Relaxed structures from a DFT study of the intrinsic stacking fault on (111) in a random fcc Cu0.917Ga0.083 alloy

They can include metastable forms and reference structures, such as a clean host or a free molecule. Learned potentials proposed many of the starting structures, and made any amorphous part.

The alloy (Cu66Ga6), relaxed in r2SCAN:
72
Lattice="7.6387 -4.4102 0 0 8.8204 0 1.2731 0.735 12.4658" pbc="T T T"
Cu 7.625 -1.484 1.046
Cu 1.268 0.735 1.032
Cu 3.827 0.724 1.035
Cu 2.554 2.937 1.039
Ga 1.285 5.143 1.046
Cu 2.56 7.361 1.043
Cu 5.098 -1.48 1.055
Cu 6.357 0.723 1.066
Cu 5.097 2.948 1.056
Cu 7.641 2.96 1.064
Cu 3.841 5.15 1.052
Cu 6.367 5.148 1.056
Cu 7.622 -2.948 3.122
Cu 3.835 -0.75 3.118
Cu 6.36 -0.744 3.13
Ga 2.55 1.455 3.107
Cu 5.106 1.469 3.121
Cu 7.62 1.476 3.135
Cu 1.253 3.673 3.127
Cu 3.837 3.688 3.119
Cu 6.361 3.674 3.13
Cu 2.552 5.897 3.128
Cu 5.102 5.882 3.123
Cu 1.259 8.075 3.123
Cu 6.366 -2.21 5.198
Cu 2.521 -0.025 5.178
Cu 5.108 -0.011 5.187
Cu 7.62 -0.002 5.206
Cu 1.247 2.192 5.208
Cu 3.837 2.208 5.194
Cu 6.366 2.205 5.202
Ga 2.542 4.424 5.22
Cu 5.107 4.412 5.206
Cu 7.621 4.401 5.202
Cu 1.253 6.624 5.203
Cu 3.829 6.623 5.193
Ga 3.771 0.709 7.221
Cu 5.101 -1.491 7.267
Cu 7.627 -1.47 7.279
Cu 1.239 0.728 7.275
Cu 6.366 0.731 7.278
Cu 2.526 2.945 7.286
Cu 5.094 2.949 7.285
Cu 7.632 2.941 7.271
Cu 1.257 5.146 7.293
Cu 3.827 5.148 7.291
Cu 6.362 5.15 7.27
Cu 2.528 7.327 7.277
Cu 7.642 -2.929 9.347
Cu 3.825 -0.748 9.349
Cu 7.661 1.465 9.344
Cu 6.367 3.712 9.34
Cu 1.282 8.088 9.348
Cu 6.383 -0.747 9.361
Cu 2.537 1.473 9.355
Ga 5.122 1.491 9.416
Cu 1.274 3.67 9.357
Cu 3.809 3.696 9.364
Cu 2.553 5.875 9.352
Cu 5.094 5.888 9.353
Cu 5.105 -1.466 11.437
Cu 7.647 -1.477 11.442
Cu 3.814 0.736 11.442
Cu 1.281 0.753 11.436
Cu 2.547 2.942 11.433
Ga 7.643 2.951 11.434
Cu 1.282 5.127 11.423
Cu 3.834 5.154 11.426
Cu 6.362 5.168 11.437
Cu 2.567 7.366 11.423
Cu 6.385 0.709 11.463
Cu 5.082 2.966 11.457

The alloy (Cu66Ga6), relaxed in r2SCAN:
72
Lattice="7.6386 -4.4101 0 0 8.8203 0 -1.2731 0.735 12.4765" pbc="T T T"
Cu 1.303 3.7 1.047
Cu 5.079 -2.929 1.065
Cu 1.304 -0.743 1.075
Cu 3.827 -0.729 1.062
Cu 6.346 -0.702 1.052
Ga 0.005 1.525 1.123
Cu 2.571 1.479 1.074
Cu 5.091 1.484 1.054
Cu 3.828 3.678 1.056
Cu 6.363 3.676 1.052
Cu 0.009 5.897 1.053
Cu 2.564 5.884 1.055
Cu 3.81 -2.191 3.135
Cu 2.558 0.01 3.147
Cu 5.07 0.021 3.145
Cu 3.826 2.217 3.143
Cu 6.361 2.222 3.131
Ga -0.003 4.429 3.145
Cu 2.567 4.418 3.135
Cu 5.083 4.407 3.122
Cu 1.289 6.633 3.139
Cu 0.011 8.812 3.138
Cu 6.334 -2.186 3.159
Cu 1.302 2.212 3.167
Cu 2.547 -1.452 5.205
Cu 5.077 -1.44 5.221
Cu 1.284 0.734 5.225
Cu 3.809 0.747 5.22
Cu 6.352 0.745 5.237
Cu 2.545 2.934 5.214
Cu 5.086 2.925 5.207
Cu 0.002 2.951 5.243
Cu 1.273 5.146 5.216
Cu 3.814 5.146 5.195
Ga 6.367 5.143 5.211
Cu 0.007 7.339 5.218
Cu 5.1 -2.921 7.287
Cu 1.269 -0.731 7.302
Cu 3.822 -0.714 7.3
Cu 6.361 -0.73 7.314
Cu 0.005 1.472 7.31
Cu 2.532 1.462 7.294
Cu 5.082 1.457 7.29
Cu 3.796 3.64 7.26
Cu 6.371 3.65 7.282
Cu 1.256 3.657 7.304
Cu -0.018 5.867 7.3
Ga 2.534 5.886 7.29
Ga 5.049 4.363 9.312
Cu 3.812 -2.189 9.382
Cu 6.362 -2.205 9.38
Cu 2.543 -0.003 9.374
Cu 5.09 -0.009 9.377
Cu 1.269 2.194 9.373
Cu 3.796 2.169 9.363
Cu 6.367 2.168 9.362
Cu -0.011 4.395 9.387
Cu 2.515 4.387 9.38
Cu 1.263 6.606 9.386
Cu 0.012 8.798 9.361
Cu 1.305 0.728 11.447
Cu 3.821 0.732 11.448
Cu 6.369 0.732 11.447
Cu 5.087 2.911 11.449
Cu 3.809 5.143 11.448
Cu 2.553 -1.47 11.452
Cu 5.093 -1.459 11.465
Cu 0.019 2.949 11.455
Cu 2.547 2.934 11.457
Cu 1.284 5.144 11.453
Ga 6.412 5.114 11.461
Cu 0.02 7.32 11.458

The alloy (Cu66Ga6), relaxed in r2SCAN:
72
Lattice="7.6386 -4.4101 0 0 8.8203 0 0 -1.47 12.4858" pbc="T T T"
Cu 6.354 -3.672 1.05
Cu 5.101 -1.471 1.047
Cu 3.865 0.73 1.04
Cu 6.374 0.731 1.041
Cu 5.098 2.942 1.046
Cu 2.569 2.957 1.046
Cu 1.281 5.144 1.044
Cu 3.829 5.147 1.047
Cu 2.577 -1.496 1.057
Ga 1.344 0.717 1.075
Cu 0.005 2.952 1.058
Cu 0.003 7.33 1.054
Cu 7.634 -4.395 3.122
Cu 3.838 -2.199 3.138
Cu 6.35 -2.186 3.143
Cu 2.574 -0.008 3.15
Cu 5.099 0.007 3.132
Cu 7.631 0.034 3.133
Cu 3.84 2.214 3.139
Cu 6.357 2.21 3.109
Cu 2.571 4.441 3.13
Cu 5.096 4.418 3.122
Cu 1.292 6.618 3.124
Ga 1.275 2.277 3.214
Cu 6.357 -3.644 5.213
Cu 2.565 -1.47 5.22
Cu 5.085 -1.453 5.222
Cu 1.276 0.746 5.236
Cu 3.816 0.729 5.21
Cu 6.353 0.733 5.205
Cu 5.089 2.946 5.199
Cu 2.559 2.951 5.237
Cu 1.284 5.143 5.216
Cu 3.828 5.167 5.2
Ga 0.002 7.354 5.195
Cu 7.615 -1.449 5.253
Cu 5.096 -2.918 7.293
Cu 7.637 -2.928 7.313
Cu 1.28 -0.733 7.295
Cu 3.807 -0.741 7.297
Cu 6.351 -0.739 7.295
Cu 5.059 1.438 7.258
Cu 2.527 1.455 7.305
Cu 1.254 3.67 7.307
Ga 3.812 3.687 7.292
Cu 6.373 3.699 7.28
Cu 0.005 5.863 7.278
Cu 2.542 5.888 7.302
Ga 6.308 2.159 9.296
Cu 7.632 -4.406 9.365
Cu 3.813 -2.207 9.376
Cu 6.36 -2.209 9.376
Cu 2.536 -0.011 9.368
Cu 5.066 -0.031 9.373
Cu 7.637 -0.033 9.37
Cu 1.259 2.193 9.395
Cu 3.779 2.186 9.39
Cu 2.532 4.405 9.394
Cu 5.079 4.429 9.38
Cu 1.276 6.6 9.362
Cu 2.572 -1.49 11.438
Cu 5.097 -1.481 11.445
Cu 5.068 2.937 11.449
Ga 7.625 2.926 11.447
Cu 6.355 -3.658 11.457
Cu 1.277 0.738 11.453
Cu 3.817 0.723 11.453
Cu 6.356 0.707 11.454
Cu 0.001 2.931 11.456
Cu 2.544 2.936 11.462
Cu 1.284 5.116 11.455
Cu 3.822 5.136 11.455

The alloy (Cu66Ga6), relaxed in r2SCAN:
72
Lattice="7.6386 -4.4101 0 0 8.8203 0 1.2731 0.735 12.474" pbc="T T T"
Cu 5.097 -1.466 1.043
Cu 7.632 -1.447 1.047
Cu 3.859 0.736 1.049
Cu 6.371 0.742 1.04
Cu 5.104 2.944 1.049
Cu 2.578 2.962 1.038
Cu 1.282 5.159 1.037
Cu 3.835 5.154 1.044
Ga 1.337 0.758 1.137
Cu 7.644 2.931 1.055
Cu 6.357 5.156 1.055
Cu 2.573 7.337 1.055
Cu 7.61 -2.934 3.137
Cu 3.834 -0.733 3.133
Cu 6.351 -0.726 3.123
Cu 5.109 1.475 3.121
Cu 7.634 1.484 3.124
Ga 1.283 3.705 3.141
Cu 3.847 3.686 3.122
Cu 6.361 3.673 3.131
Cu 2.562 5.897 3.125
Cu 5.092 5.891 3.121
Cu 1.277 8.063 3.139
Cu 2.602 1.486 3.166
Cu 5.095 -1.459 5.2
Cu 7.623 -1.451 5.217
Ga 1.274 0.72 5.208
Cu 3.841 0.73 5.225
Cu 6.358 0.744 5.217
Cu 5.078 2.926 5.2
Cu 7.628 2.925 5.208
Cu 2.555 2.954 5.238
Cu 3.812 5.14 5.2
Cu 6.351 5.135 5.197
Cu 1.27 5.164 5.23
Cu 2.559 7.336 5.21
Cu 7.643 -2.92 7.281
Cu 3.813 -0.73 7.304
Cu 6.365 -0.716 7.298
Cu 2.551 1.472 7.297
Cu 5.082 1.46 7.301
Cu 7.628 1.458 7.287
Cu 6.332 3.635 7.253
Cu 1.266 3.685 7.304
Cu 3.804 3.66 7.302
Cu 2.528 5.871 7.297
Ga 5.075 5.884 7.277
Cu 1.279 8.059 7.28
Ga 7.587 4.366 9.289
Cu 6.35 -2.186 9.375
Cu 2.549 -0.011 9.362
Cu 5.084 -0.001 9.38
Cu 7.633 -0.002 9.373
Cu 1.267 2.215 9.365
Cu 3.811 2.199 9.364
Cu 6.345 2.174 9.368
Cu 2.532 4.401 9.377
Cu 5.058 4.394 9.386
Cu 1.273 6.583 9.361
Cu 3.805 6.612 9.383
Cu 7.626 -1.445 11.447
Cu 3.837 0.729 11.445
Cu 6.368 0.732 11.446
Cu 5.095 2.934 11.447
Cu 7.637 2.92 11.448
Cu 2.551 2.956 11.447
Cu 1.276 5.145 11.444
Cu 6.35 5.15 11.449
Cu 2.559 7.329 11.446
Cu 5.091 -1.471 11.451
Ga 1.274 0.738 11.451
Cu 3.819 5.145 11.45

The alloy (Cu66Ga6), relaxed in r2SCAN:
72
Lattice="7.6386 -4.4101 0 0 8.8203 0 -1.2731 0.735 12.4761" pbc="T T T"
Cu 5.097 -1.466 1.046
Cu 3.857 0.737 1.047
Cu 6.369 0.742 1.04
Cu -0.007 2.963 1.042
Cu 2.579 2.964 1.032
Cu 1.282 5.158 1.032
Cu 3.833 5.153 1.039
Cu 6.363 -3.666 1.058
Cu 2.572 -1.485 1.054
Ga 1.338 0.76 1.122
Cu 5.103 2.943 1.053
Cu 0.007 7.341 1.057
Cu 5.087 -2.931 3.114
Cu 3.834 -0.732 3.129
Cu 6.349 -0.727 3.119
Cu -0.018 1.478 3.14
Cu 5.104 1.474 3.119
Ga 1.276 3.691 3.137
Cu 3.844 3.682 3.118
Cu 6.359 3.67 3.121
Cu -0.006 5.887 3.117
Cu 2.562 5.895 3.119
Cu 1.287 8.072 3.139
Cu 2.593 1.479 3.156
Cu 3.825 -2.194 5.189
Cu 6.353 -2.183 5.206
Ga -0.004 0.004 5.215
Cu 2.562 0.003 5.211
Cu 5.091 0.005 5.201
Cu 1.286 2.21 5.222
Cu 3.834 2.2 5.21
Cu 6.352 2.191 5.2
Cu -0.018 4.412 5.219
Cu 2.557 4.408 5.2
Cu 5.083 4.416 5.191
Cu 1.264 6.608 5.198
Cu 5.096 -2.925 7.272
Cu 1.271 -0.726 7.309
Cu 3.826 -0.721 7.295
Cu 6.356 -0.731 7.292
Cu -0.004 1.483 7.292
Cu 2.538 1.466 7.297
Cu 5.084 1.457 7.286
Cu 3.792 3.64 7.253
Cu 1.252 3.661 7.297
Cu 6.362 3.657 7.272
Cu -0.023 5.872 7.297
Ga 2.528 5.883 7.276
Ga 5.041 4.363 9.287
Cu 3.803 -2.188 9.375
Cu 6.36 -2.194 9.359
Cu 2.541 0 9.38
Cu 5.089 -0.004 9.374
Cu 1.266 2.197 9.368
Cu 3.798 2.17 9.371
Cu 6.364 2.175 9.364
Cu -0.014 4.4 9.375
Cu 2.511 4.393 9.381
Cu 1.258 6.613 9.382
Cu 0.001 8.811 9.359
Ga 6.366 -3.676 11.442
Cu 5.08 -1.448 11.447
Cu 1.291 0.728 11.443
Cu 3.822 0.731 11.447
Cu 6.368 0.734 11.443
Cu 2.551 2.934 11.447
Cu 5.089 2.919 11.449
Cu 0.008 2.955 11.443
Cu 1.273 5.146 11.443
Cu 0.011 7.33 11.444
Cu 2.545 7.349 11.45
Cu 3.805 5.146 11.45

The alloy (Cu66Ga6), relaxed in r2SCAN:
72
Lattice="7.6386 -4.4101 0 0 8.8203 0 0 -1.47 12.4775" pbc="T T T"
Cu 5.096 -1.466 1.045
Cu 7.628 -1.447 1.038
Cu 6.369 0.743 1.032
Cu 5.103 2.944 1.046
Cu 2.579 2.961 1.03
Cu 1.284 5.156 1.03
Cu 3.834 5.151 1.034
Cu 0.008 7.344 1.049
Cu 6.361 -3.665 1.051
Cu 2.574 -1.486 1.058
Cu 3.859 0.739 1.052
Ga 1.337 0.755 1.115
Cu 5.086 -2.932 3.111
Cu 7.617 -2.934 3.136
Cu 1.287 -0.751 3.138
Cu 3.832 -0.733 3.132
Cu 6.347 -0.727 3.117
Cu 5.107 1.476 3.12
Cu 7.634 1.478 3.108
Ga 1.277 3.692 3.131
Cu 3.843 3.68 3.116
Cu 6.359 3.672 3.118
Cu 2.564 5.892 3.123
Cu 2.592 1.476 3.158
Cu 3.817 -2.192 5.188
Cu 6.349 -2.184 5.202
Ga 0.001 -0.002 5.216
Cu 2.562 -0.002 5.207
Cu 5.086 0.007 5.192
Cu 7.627 0.002 5.205
Cu 1.281 2.205 5.221
Cu 3.83 2.199 5.206
Cu 6.361 2.191 5.19
Cu 2.55 4.407 5.204
Cu 5.084 4.415 5.181
Cu 1.277 6.601 5.2
Cu 6.356 0.704 7.248
Cu 6.365 -3.666 7.292
Cu 2.537 -1.461 7.288
Cu 5.088 -1.462 7.278
Cu 7.635 -1.477 7.285
Cu 1.283 0.735 7.303
Cu 3.812 0.728 7.277
Cu 2.53 2.924 7.287
Cu 5.071 2.936 7.251
Cu 1.253 5.133 7.278
Ga 3.806 5.152 7.285
Cu 0.001 7.342 7.28
Ga 6.303 2.167 9.279
Cu 7.636 -4.4 9.358
Cu 3.816 -2.201 9.382
Cu 6.362 -2.202 9.371
Cu 2.537 -0.003 9.366
Cu 5.071 -0.027 9.37
Cu 7.634 -0.022 9.361
Cu 1.259 2.203 9.37
Cu 3.78 2.194 9.372
Cu 2.531 4.401 9.379
Cu 5.08 4.413 9.37
Cu 1.279 6.608 9.361
Cu 6.35 -3.652 11.442
Cu 2.568 -1.476 11.449
Cu 5.095 -1.474 11.449
Cu 3.823 0.73 11.446
Cu 6.362 0.721 11.444
Cu 1.278 0.753 11.445
Cu 0.002 2.942 11.446
Cu 2.545 2.94 11.444
Cu 5.074 2.941 11.446
Ga 7.635 2.943 11.433
Cu 1.289 5.127 11.446
Cu 3.819 5.144 11.451

The alloy (Cu66Ga6), relaxed in r2SCAN:
72
Lattice="7.6386 -4.4101 0 0 8.8203 0 1.2731 0.735 12.4687" pbc="T T T"
Cu 7.622 -1.449 1.039
Cu 6.366 0.739 1.046
Cu 7.648 2.934 1.041
Cu 2.574 2.961 1.041
Cu 1.278 5.157 1.039
Cu 3.83 5.151 1.043
Cu 6.363 5.152 1.041
Cu 5.095 -1.47 1.051
Ga 1.321 0.749 1.093
Cu 3.855 0.738 1.056
Cu 5.096 2.939 1.052
Cu 2.571 7.332 1.054
Cu 7.617 -2.933 3.127
Cu 3.831 -0.732 3.131
Cu 6.347 -0.725 3.125
Cu 5.102 1.475 3.128
Cu 7.633 1.482 3.113
Ga 1.271 3.691 3.133
Cu 3.84 3.68 3.123
Cu 6.36 3.67 3.107
Cu 2.563 5.892 3.121
Cu 5.088 5.886 3.109
Cu 1.288 8.069 3.129
Cu 2.585 1.474 3.153
Cu 6.353 -2.182 5.2
Cu 2.562 0 5.206
Cu 5.089 0.009 5.202
Cu 7.625 0.009 5.215
Cu 1.278 2.21 5.218
Cu 3.828 2.2 5.208
Cu 6.361 2.193 5.195
Cu 2.548 4.409 5.204
Cu 5.089 4.408 5.181
Ga 7.644 4.407 5.206
Cu 1.281 6.604 5.199
Cu 3.822 6.629 5.181
Cu 5.094 -1.45 7.271
Cu 7.636 -1.457 7.281
Cu 1.285 0.741 7.291
Cu 3.814 0.73 7.274
Cu 6.358 0.73 7.272
Cu 2.533 2.927 7.278
Cu 5.083 2.917 7.268
Cu 7.639 2.919 7.277
Cu 1.252 5.14 7.275
Ga 3.809 5.154 7.275
Cu 6.367 5.163 7.275
Cu 2.544 7.359 7.276
Cu 7.623 -2.917 9.332
Cu 6.356 -0.733 9.348
Cu 2.556 1.472 9.347
Cu 1.283 8.059 9.332
Cu 3.818 -0.737 9.357
Cu 5.08 1.449 9.351
Cu 7.641 1.442 9.357
Cu 1.263 3.672 9.361
Cu 3.798 3.66 9.367
Ga 6.363 3.661 9.364
Cu 2.532 5.873 9.36
Cu 5.083 5.901 9.372
Cu 5.091 -1.467 11.441
Cu 7.616 -1.457 11.429
Ga 1.242 0.714 11.37
Cu 3.831 0.726 11.441
Cu 6.364 0.725 11.444
Cu 5.084 2.93 11.441
Cu 2.541 2.95 11.444
Cu 1.276 5.14 11.438
Cu 3.81 5.147 11.441
Cu 2.557 7.328 11.428
Cu 7.638 2.908 11.454
Cu 6.339 5.15 11.452
